Relaxed structures: Im-3m Li(100) on Pm-3m VIr3(100)

5 cells of Li(100) on 4 of VIr3(100), with [012] along [010]; the film is strained by −2.2% and −2.2% in the plane and +4.2% along its normal. The learned potential PET-MAD placed the film on the substrate, for up to three pairs of terminations. DFT then relaxed up to 6 Å on each side of the interface, with the rest of the substrate held and the rest of the film rigid, and the same atoms of each slab alone.

The interface (Ir48Li35V16), relaxed in r2SCAN+rVV10:
99
Lattice="7.5993 0 0 0 7.5993 0 0 0 38.4" pbc="T T F"
Ir 1.901 1.896 6.662
Ir 5.7 1.896 6.662
Ir 1.901 5.696 6.662
Ir 5.7 5.696 6.662
V 0.007 3.798 6.772
V 3.806 3.798 6.772
V 0.007 7.598 6.772
V 3.806 7.598 6.772
Ir 0.001 1.897 8.535
Ir 3.801 1.897 8.535
Ir 1.9 3.798 8.535
Ir 5.7 3.798 8.535
Ir 0.001 5.696 8.535
Ir 3.801 5.696 8.535
Ir 1.9 7.598 8.535
Ir 5.7 7.598 8.535
Ir 1.898 1.898 10.457
Ir 5.698 1.898 10.457
V 0.003 3.798 10.54
V 3.803 3.798 10.54
Ir 1.898 5.697 10.457
Ir 5.698 5.697 10.457
V 0.003 7.597 10.54
V 3.803 7.597 10.54
Ir 1.9 0 12.369
Ir 5.699 0 12.369
Ir 0 1.9 12.369
Ir 3.8 1.9 12.369
Ir 1.9 3.8 12.369
Ir 5.699 3.8 12.369
Ir 0 5.699 12.369
Ir 3.8 5.699 12.369
V 0 0 14.269
V 3.8 0 14.269
Ir 1.9 1.9 14.269
Ir 5.699 1.9 14.269
V 0 3.8 14.269
V 3.8 3.8 14.269
Ir 1.9 5.699 14.269
Ir 5.699 5.699 14.269
Ir 1.899 0.001 16.115
Ir 5.699 0.001 16.12
Ir -0.001 1.899 16.121
Ir 3.801 1.9 16.117
Ir 1.9 3.799 16.118
Ir 5.698 3.799 16.117
Ir -0.001 5.7 16.115
Ir 3.8 5.7 16.118
Ir 1.896 5.703 18.048
Ir 5.699 5.695 18.05
V 0.004 -0.001 18.146
Ir 1.907 1.893 18.052
Ir 5.688 1.906 18.057
V 3.801 0.006 18.153
V 3.81 3.796 18.167
V 7.594 3.807 18.16
Ir 0.002 1.896 19.834
Ir 1.9 3.803 19.832
Ir 0.003 5.712 19.849
Ir 3.796 5.711 19.843
Ir 5.707 7.594 19.846
Ir 3.793 1.893 19.866
Ir 5.71 3.807 19.862
Ir 1.899 7.594 19.852
Li 5.721 1.87 21.638
Li 0.057 3.82 21.626
Li 3.787 3.833 21.585
Li 0.021 0.015 21.723
Li 1.832 1.89 21.698
Li 3.806 7.572 21.703
Li 1.884 5.674 21.8
Li 5.69 5.736 21.764
Li 3.601 2.167 23.727
Li 5.933 3.575 23.712
Li 5.859 0.61 24.326
Li 3.668 5.063 24.357
Li 7.419 5.797 24.455
Li 2.17 7.534 24.486
Li 0.953 2.88 24.581
Li 0.202 0.598 26.51
Li 3.242 2.117 26.51
Li 6.281 3.637 26.51
Li 1.722 5.157 26.51
Li 4.761 6.677 26.51
Li 5.519 1.361 28.266
Li 0.959 2.881 28.266
Li 3.999 4.401 28.266
Li 7.039 5.921 28.266
Li 2.479 7.441 28.266
Li 0.199 0.607 30.036
Li 3.238 2.127 30.036
Li 6.278 3.647 30.036
Li 1.719 5.167 30.036
Li 4.758 6.686 30.036
Li 5.515 1.369 31.953
Li 0.955 2.889 31.953
Li 3.995 4.409 31.953
Li 7.035 5.928 31.953
Li 2.475 7.448 31.953

The strained slab of Im-3m Li(100) alone (Li35), relaxed in r2SCAN+rVV10:
35
Lattice="7.5993 0 0 0 7.5993 0 0 0 24" pbc="T T F"
Li 5.529 1.376 6.318
Li 0.97 2.896 6.318
Li 4.01 4.415 6.318
Li 7.049 5.935 6.318
Li 2.49 7.455 6.318
Li 0.21 0.615 8.368
Li 3.25 2.135 8.368
Li 6.29 3.654 8.368
Li 1.73 5.174 8.368
Li 4.77 6.694 8.368
Li 5.531 1.373 10.265
Li 0.971 2.893 10.265
Li 4.011 4.412 10.265
Li 7.051 5.932 10.265
Li 2.491 7.452 10.265
Li 0.212 0.611 11.999
Li 3.252 2.131 11.999
Li 6.292 3.651 11.999
Li 1.732 5.171 11.999
Li 4.772 6.691 11.999
Li 5.529 1.375 13.756
Li 0.97 2.895 13.756
Li 4.01 4.415 13.756
Li 7.049 5.934 13.756
Li 2.49 7.454 13.756
Li 0.209 0.621 15.526
Li 3.249 2.14 15.526
Li 6.289 3.66 15.526
Li 1.729 5.18 15.526
Li 4.769 6.7 15.526
Li 5.525 1.383 17.442
Li 0.966 2.902 17.442
Li 4.005 4.422 17.442
Li 7.045 5.942 17.442
Li 2.485 7.462 17.442

The interface (Ir48Li35V16), relaxed in r2SCAN+rVV10:
99
Lattice="7.5993 0 0 0 7.5993 0 0 0 38.4" pbc="T T F"
Ir 1.906 -0.001 6.606
Ir 5.706 -0.001 6.606
Ir 0.002 1.901 6.605
Ir 3.801 1.901 6.605
Ir 1.906 3.799 6.606
Ir 5.706 3.799 6.606
Ir 0.002 5.7 6.605
Ir 3.801 5.7 6.605
V 0.005 0 8.324
V 3.805 0 8.324
V 0.005 3.8 8.324
V 3.805 3.8 8.324
Ir 1.898 1.899 8.389
Ir 5.698 1.899 8.389
Ir 1.898 5.699 8.389
Ir 5.698 5.699 8.389
Ir 1.899 0.001 10.312
Ir 5.699 0.001 10.312
Ir 0 1.9 10.312
Ir 3.8 1.9 10.312
Ir 1.899 3.8 10.312
Ir 5.699 3.8 10.312
Ir 0 5.699 10.312
Ir 3.8 5.699 10.312
V 0 0 12.189
V 3.8 0 12.189
Ir 1.9 1.9 12.189
Ir 5.699 1.9 12.189
V 0 3.8 12.189
V 3.8 3.8 12.189
Ir 1.9 5.699 12.189
Ir 5.699 5.699 12.189
Ir 1.9 0 14.089
Ir 5.699 0 14.089
Ir 0 1.9 14.089
Ir 3.8 1.9 14.089
Ir 1.9 3.8 14.089
Ir 5.699 3.8 14.089
Ir 0 5.699 14.089
Ir 3.8 5.699 14.089
V 0 0.001 15.948
V 3.8 0 15.943
V 0 3.799 15.945
V 3.8 3.8 15.947
Ir 1.897 1.903 15.978
Ir 5.7 1.902 15.976
Ir 1.898 5.697 15.973
Ir 5.701 5.697 15.978
Ir 5.698 0.004 17.891
Ir 3.803 1.899 17.9
Ir 7.591 1.901 17.919
Ir 1.897 3.803 17.924
Ir 5.7 3.795 17.934
Ir 0 5.7 17.917
Ir 3.798 5.703 17.901
Ir 1.898 7.598 17.889
V 3.796 3.804 19.637
V 0.011 3.809 19.654
V 0.005 7.591 19.653
V 3.799 7.594 19.665
Ir 1.907 1.882 19.784
Ir 5.68 1.87 19.836
Ir 1.912 5.723 19.817
Ir 5.689 5.722 19.798
Li 0.052 1.891 21.669
Li 3.677 1.887 21.715
Li 1.925 3.82 21.735
Li 5.713 3.871 21.65
Li 1.906 0.021 21.842
Li 0.008 5.697 21.814
Li 3.778 5.679 21.843
Li 5.717 7.522 21.794
Li 5.529 2.104 23.532
Li 0.264 3.474 23.984
Li 5.636 5.093 24.363
Li 0.179 0.652 24.494
Li 1.767 5.817 24.456
Li 3.007 2.922 24.655
Li 4.17 7.557 24.661
Li 2.198 0.627 26.6
Li 5.237 2.147 26.6
Li 0.678 3.667 26.6
Li 3.718 5.186 26.6
Li 6.757 6.706 26.6
Li 7.515 1.391 28.356
Li 2.955 2.91 28.356
Li 5.995 4.43 28.356
Li 1.435 5.95 28.356
Li 4.475 7.47 28.356
Li 2.195 0.636 30.126
Li 5.234 2.156 30.126
Li 0.675 3.676 30.126
Li 3.715 5.196 30.126
Li 6.754 6.716 30.126
Li 7.511 1.398 32.043
Li 2.951 2.918 32.043
Li 5.991 4.438 32.043
Li 1.431 5.958 32.043
Li 4.471 7.478 32.043
